Relaxed structures from a DFT study of CH3CH2CH2 adsorbed on Si-terminated MnP-type RhSi(011) (axes b < a < c)

They can include metastable forms and reference structures, such as a clean host or a free molecule. Learned potentials proposed many of the starting structures, and made any amorphous part.

A slab (C3H7Rh48Si48), relaxed in rev-vdW-DF2 with the first 48 atoms held:
106
Lattice="13.2151 0 0 -5.5688 11.9845 0 0 0 25" pbc="T T F"
Si 12.645 1.027 6
Si 5.431 1.414 6
Si 7.949 4.023 6
Si 0.735 4.41 6
Si 3.253 7.019 6
Si 9.255 7.406 6
Si -1.443 10.016 6
Si 4.559 10.403 6
Rh 10.353 0.718 6.726
Rh 1.421 2.201 6.726
Rh 5.657 3.714 6.726
Rh 9.94 5.197 6.726
Rh 0.961 6.71 6.726
Rh 5.244 8.194 6.726
Rh -3.735 9.707 6.726
Rh 0.548 11.19 6.726
Rh 3.475 0.243 6.992
Rh 7.711 1.756 6.992
Rh -1.221 3.239 6.992
Rh 3.015 4.752 6.992
Rh 7.298 6.235 6.992
Rh -1.681 7.748 6.992
Rh 2.602 9.231 6.992
Rh 6.838 10.744 6.992
Si 3.701 2.543 7.718
Si 9.702 2.93 7.718
Si -0.995 5.539 7.718
Si 5.006 5.926 7.718
Si 7.524 8.535 7.718
Si 0.31 8.922 7.718
Si 2.828 11.531 7.718
Si -4.386 11.918 7.718
Si 0.161 2.173 8.795
Si 6.162 2.559 8.795
Si 8.68 5.169 8.795
Si 1.466 5.556 8.795
Si 3.984 8.165 8.795
Si -3.23 8.552 8.795
Si -0.712 11.161 8.795
Si 5.289 11.548 8.795
Rh 6.848 0.35 9.521
Rh 11.084 1.863 9.521
Rh 2.152 3.346 9.521
Rh 6.388 4.859 9.521
Rh -2.544 6.343 9.521
Rh 1.692 7.856 9.521
Rh 5.975 9.339 9.521
Rh -3.004 10.852 9.521
Rh 4.224 1.395 9.729
Rh 8.438 2.927 9.726
Rh -0.473 4.391 9.731
Rh 3.741 5.915 9.722
Rh 8.049 7.386 9.709
Rh -0.952 8.913 9.731
Rh 3.351 10.383 9.73
Rh 7.569 11.907 9.732
Si 9.125 0.713 10.471
Si 1.927 1.087 10.487
Si 4.439 3.714 10.49
Si 10.443 4.08 10.479
Si -0.271 6.7 10.48
Si 5.755 7.07 10.465
Si 8.25 9.691 10.485
Si 1.056 10.069 10.478
Si 5.606 0.457 11.657
Si 11.711 0.791 11.666
Si 0.925 3.464 11.667
Si 6.948 3.827 11.719
Si 9.435 6.465 11.656
Si 2.309 6.772 11.661
Si 4.747 9.44 11.675
Si -2.387 9.786 11.668
Rh 7.707 1.584 12.233
Rh 3.028 4.564 12.237
Rh 7.144 6.175 12.2
Rh 3.305 0.171 12.261
Rh -1.386 3.169 12.253
Rh -1.682 7.575 12.262
Rh 2.441 9.153 12.251
Rh 6.831 10.559 12.263
Rh 0.714 1.177 12.507
Rh 5.012 2.622 12.472
Rh 9.22 4.165 12.494
Rh 0.315 5.636 12.5
Rh 4.526 7.126 12.453
Rh 8.838 8.639 12.507
Rh -0.156 10.158 12.501
Rh 4.141 11.629 12.49
Si 9.929 1.956 13.024
Si -1.996 5.34 13.037
Si 0.546 7.942 13.038
Si -4.159 10.942 13.047
Si 1.844 11.335 13.025
Si 2.715 2.362 13.065
Si 6.525 8.297 13.054
Si 5.242 4.949 13.326
H 5.644 2.086 14.683
H 7.415 3.841 15.143
C 5.505 4.876 15.216
H 5.848 5.886 15.499
C 5.904 2.401 15.718
C 6.481 3.811 15.735
H 4.506 4.736 15.671
H 6.623 1.66 16.098
H 4.983 2.335 16.317
H 6.771 4.067 16.769

A slab (C3H7Rh48Si48), relaxed in rev-vdW-DF2 with the first 48 atoms held:
106
Lattice="13.2151 0 0 -5.5688 11.9845 0 0 0 25" pbc="T T F"
Si 12.645 1.027 6
Si 5.431 1.414 6
Si 7.949 4.023 6
Si 0.735 4.41 6
Si 3.253 7.019 6
Si 9.255 7.406 6
Si -1.443 10.016 6
Si 4.559 10.403 6
Rh 10.353 0.718 6.726
Rh 1.421 2.201 6.726
Rh 5.657 3.714 6.726
Rh 9.94 5.197 6.726
Rh 0.961 6.71 6.726
Rh 5.244 8.194 6.726
Rh -3.735 9.707 6.726
Rh 0.548 11.19 6.726
Rh 3.475 0.243 6.992
Rh 7.711 1.756 6.992
Rh -1.221 3.239 6.992
Rh 3.015 4.752 6.992
Rh 7.298 6.235 6.992
Rh -1.681 7.748 6.992
Rh 2.602 9.231 6.992
Rh 6.838 10.744 6.992
Si 3.701 2.543 7.718
Si 9.702 2.93 7.718
Si -0.995 5.539 7.718
Si 5.006 5.926 7.718
Si 7.524 8.535 7.718
Si 0.31 8.922 7.718
Si 2.828 11.531 7.718
Si -4.386 11.918 7.718
Si 0.161 2.173 8.795
Si 6.162 2.559 8.795
Si 8.68 5.169 8.795
Si 1.466 5.556 8.795
Si 3.984 8.165 8.795
Si -3.23 8.552 8.795
Si -0.712 11.161 8.795
Si 5.289 11.548 8.795
Rh 6.848 0.35 9.521
Rh 11.084 1.863 9.521
Rh 2.152 3.346 9.521
Rh 6.388 4.859 9.521
Rh -2.544 6.343 9.521
Rh 1.692 7.856 9.521
Rh 5.975 9.339 9.521
Rh -3.004 10.852 9.521
Rh 4.224 1.394 9.711
Rh 8.44 2.92 9.73
Rh -0.471 4.391 9.731
Rh 3.746 5.915 9.732
Rh 8.047 7.386 9.726
Rh -0.954 8.918 9.728
Rh 3.351 10.383 9.731
Rh 7.564 11.908 9.721
Si 9.122 0.708 10.48
Si 1.928 1.079 10.471
Si 4.427 3.7 10.483
Si 10.449 4.077 10.48
Si -0.269 6.706 10.475
Si 5.751 7.079 10.488
Si 8.26 9.708 10.48
Si 1.053 10.073 10.476
Si 5.612 0.471 11.656
Si 11.705 0.783 11.658
Si 0.924 3.447 11.675
Si 7.009 3.794 11.666
Si 9.434 6.446 11.659
Si 2.321 6.783 11.667
Si 4.752 9.454 11.669
Si -2.441 9.817 11.722
Rh 3.32 0.182 12.203
Rh -1.687 7.579 12.247
Rh 6.853 10.557 12.227
Rh 7.713 1.582 12.262
Rh -1.381 3.163 12.254
Rh 3.01 4.566 12.264
Rh 7.131 6.162 12.26
Rh 2.44 9.16 12.251
Rh 8.834 8.61 12.45
Rh 0.706 1.135 12.468
Rh 5.02 2.646 12.504
Rh 9.238 4.164 12.502
Rh 0.319 5.637 12.491
Rh 4.541 7.17 12.508
Rh -0.168 10.159 12.49
Rh 4.144 11.629 12.499
Si 9.941 1.95 13.04
Si 2.714 2.305 13.05
Si 5.237 4.95 13.044
Si -1.98 5.346 13.035
Si 0.539 7.949 13.023
Si 1.831 11.332 13.035
Si 6.548 8.354 13.068
Si -4.149 10.927 13.319
H 0.115 1.163 14.86
C -3.912 10.776 15.206
H -2.967 10.222 15.348
H 2.487 0.753 15.603
H 8.49 10.124 15.574
C 0.346 0.864 15.906
C 1.67 0.112 15.983
H 12.721 0.238 16.247
H 0.361 1.786 16.506
H -3.652 11.892 17.04

A slab (C3H7Rh48Si48), relaxed in rev-vdW-DF2 with the first 48 atoms held:
106
Lattice="13.2151 0 0 -5.5688 11.9845 0 0 0 25" pbc="T T F"
Si 12.645 1.027 6
Si 5.431 1.414 6
Si 7.949 4.023 6
Si 0.735 4.41 6
Si 3.253 7.019 6
Si 9.255 7.406 6
Si -1.443 10.016 6
Si 4.559 10.403 6
Rh 10.353 0.718 6.726
Rh 1.421 2.201 6.726
Rh 5.657 3.714 6.726
Rh 9.94 5.197 6.726
Rh 0.961 6.71 6.726
Rh 5.244 8.194 6.726
Rh -3.735 9.707 6.726
Rh 0.548 11.19 6.726
Rh 3.475 0.243 6.992
Rh 7.711 1.756 6.992
Rh -1.221 3.239 6.992
Rh 3.015 4.752 6.992
Rh 7.298 6.235 6.992
Rh -1.681 7.748 6.992
Rh 2.602 9.231 6.992
Rh 6.838 10.744 6.992
Si 3.701 2.543 7.718
Si 9.702 2.93 7.718
Si -0.995 5.539 7.718
Si 5.006 5.926 7.718
Si 7.524 8.535 7.718
Si 0.31 8.922 7.718
Si 2.828 11.531 7.718
Si -4.386 11.918 7.718
Si 0.161 2.173 8.795
Si 6.162 2.559 8.795
Si 8.68 5.169 8.795
Si 1.466 5.556 8.795
Si 3.984 8.165 8.795
Si -3.23 8.552 8.795
Si -0.712 11.161 8.795
Si 5.289 11.548 8.795
Rh 6.848 0.35 9.521
Rh 11.084 1.863 9.521
Rh 2.152 3.346 9.521
Rh 6.388 4.859 9.521
Rh -2.544 6.343 9.521
Rh 1.692 7.856 9.521
Rh 5.975 9.339 9.521
Rh -3.004 10.852 9.521
Rh 4.224 1.394 9.731
Rh 8.44 2.92 9.728
Rh -0.471 4.388 9.723
Rh 3.744 5.917 9.731
Rh 8.054 7.388 9.727
Rh -0.953 8.913 9.711
Rh 3.349 10.383 9.732
Rh 7.568 11.908 9.73
Si 9.129 0.707 10.486
Si 1.931 1.08 10.48
Si 4.427 3.703 10.479
Si 10.453 4.093 10.487
Si -0.273 6.701 10.466
Si 5.758 7.077 10.472
Si 8.255 9.693 10.476
Si 1.053 10.067 10.485
Si 5.622 0.461 11.667
Si 11.709 0.799 11.665
Si 0.91 3.451 11.661
Si 7.006 3.779 11.657
Si 9.498 6.417 11.717
Si 2.302 6.785 11.675
Si 4.739 9.454 11.666
Si -2.372 9.781 11.657
Rh -1.398 3.172 12.235
Rh 7.146 6.158 12.239
Rh -1.668 7.582 12.206
Rh 3.319 0.169 12.261
Rh 7.719 1.571 12.26
Rh 3.014 4.573 12.253
Rh 2.438 9.146 12.263
Rh 6.844 10.565 12.252
Rh 0.719 1.164 12.5
Rh 5.019 2.64 12.502
Rh 9.22 4.152 12.468
Rh 0.298 5.612 12.453
Rh 4.542 7.158 12.491
Rh 8.847 8.62 12.488
Rh -0.149 10.157 12.507
Rh 4.153 11.629 12.506
Si 2.713 2.344 13.039
Si 5.245 4.95 13.03
Si 6.546 8.33 13.025
Si -4.144 10.927 13.035
Si 1.847 11.326 13.046
Si 9.956 1.958 13.058
Si 0.516 7.916 13.056
Si -1.982 5.335 13.321
H 8.588 4.315 14.715
C -2.124 5.53 15.215
H -2.599 6.513 15.393
H -1.076 5.629 15.555
H 10.77 3.439 15.69
C 8.856 4.448 15.787
C 10.366 4.425 15.986
H 8.423 5.414 16.093
H 8.352 3.643 16.343
H 10.589 4.53 17.062

A slab (C3H7Rh48Si48), relaxed in rev-vdW-DF2 with the first 48 atoms held:
106
Lattice="13.2151 0 0 -5.5688 11.9845 0 0 0 25" pbc="T T F"
Si 12.645 1.027 6
Si 5.431 1.414 6
Si 7.949 4.023 6
Si 0.735 4.41 6
Si 3.253 7.019 6
Si 9.255 7.406 6
Si -1.443 10.016 6
Si 4.559 10.403 6
Rh 10.353 0.718 6.726
Rh 1.421 2.201 6.726
Rh 5.657 3.714 6.726
Rh 9.94 5.197 6.726
Rh 0.961 6.71 6.726
Rh 5.244 8.194 6.726
Rh -3.735 9.707 6.726
Rh 0.548 11.19 6.726
Rh 3.475 0.243 6.992
Rh 7.711 1.756 6.992
Rh -1.221 3.239 6.992
Rh 3.015 4.752 6.992
Rh 7.298 6.235 6.992
Rh -1.681 7.748 6.992
Rh 2.602 9.231 6.992
Rh 6.838 10.744 6.992
Si 3.701 2.543 7.718
Si 9.702 2.93 7.718
Si -0.995 5.539 7.718
Si 5.006 5.926 7.718
Si 7.524 8.535 7.718
Si 0.31 8.922 7.718
Si 2.828 11.531 7.718
Si -4.386 11.918 7.718
Si 0.161 2.173 8.795
Si 6.162 2.559 8.795
Si 8.68 5.169 8.795
Si 1.466 5.556 8.795
Si 3.984 8.165 8.795
Si -3.23 8.552 8.795
Si -0.712 11.161 8.795
Si 5.289 11.548 8.795
Rh 6.848 0.35 9.521
Rh 11.084 1.863 9.521
Rh 2.152 3.346 9.521
Rh 6.388 4.859 9.521
Rh -2.544 6.343 9.521
Rh 1.692 7.856 9.521
Rh 5.975 9.339 9.521
Rh -3.004 10.852 9.521
Rh 4.225 1.395 9.731
Rh 8.442 2.918 9.732
Rh -0.472 4.391 9.727
Rh 3.741 5.922 9.727
Rh 8.046 7.387 9.733
Rh -0.955 8.913 9.721
Rh 3.353 10.383 9.709
Rh 7.567 11.909 9.731
Si 9.123 0.703 10.485
Si 1.93 1.081 10.48
Si 4.428 3.709 10.473
Si 10.446 4.083 10.488
Si -0.258 6.713 10.482
Si 5.746 7.077 10.482
Si 8.249 9.697 10.479
Si 1.06 10.067 10.466
Si 5.621 0.451 11.675
Si 11.702 0.796 11.668
Si 0.914 3.449 11.658
Si 7.018 3.787 11.665
Si 9.447 6.458 11.671
Si 2.252 6.821 11.715
Si 4.739 9.461 11.655
Si -2.384 9.771 11.661
Rh 3.01 4.581 12.24
Rh -1.665 7.561 12.229
Rh 2.446 9.171 12.203
Rh 3.316 0.166 12.255
Rh 7.706 1.571 12.263
Rh -1.389 3.164 12.259
Rh 7.135 6.164 12.256
Rh 6.839 10.57 12.264
Rh 0.719 1.169 12.502
Rh 5.014 2.64 12.49
Rh 9.237 4.174 12.509
Rh 0.317 5.613 12.451
Rh 4.527 7.163 12.501
Rh 8.839 8.633 12.497
Rh -0.167 10.124 12.456
Rh 4.142 11.633 12.507
Si 9.931 1.952 13.045
Si 2.717 2.35 13.034
Si 5.237 4.948 13.021
Si 6.532 8.337 13.034
Si -4.147 10.938 13.038
Si -1.968 5.357 13.067
Si 1.83 11.294 13.06
Si 0.547 7.943 13.325
H 3.444 7.417 14.729
H 1.539 5.796 15.195
C 0.679 7.796 15.222
H -0.356 7.57 15.537
H 0.927 8.793 15.629
C 1.647 6.734 15.772
C 3.105 7.179 15.758
H 3.771 6.399 16.156
H 3.248 8.095 16.354
H 1.357 6.489 16.808
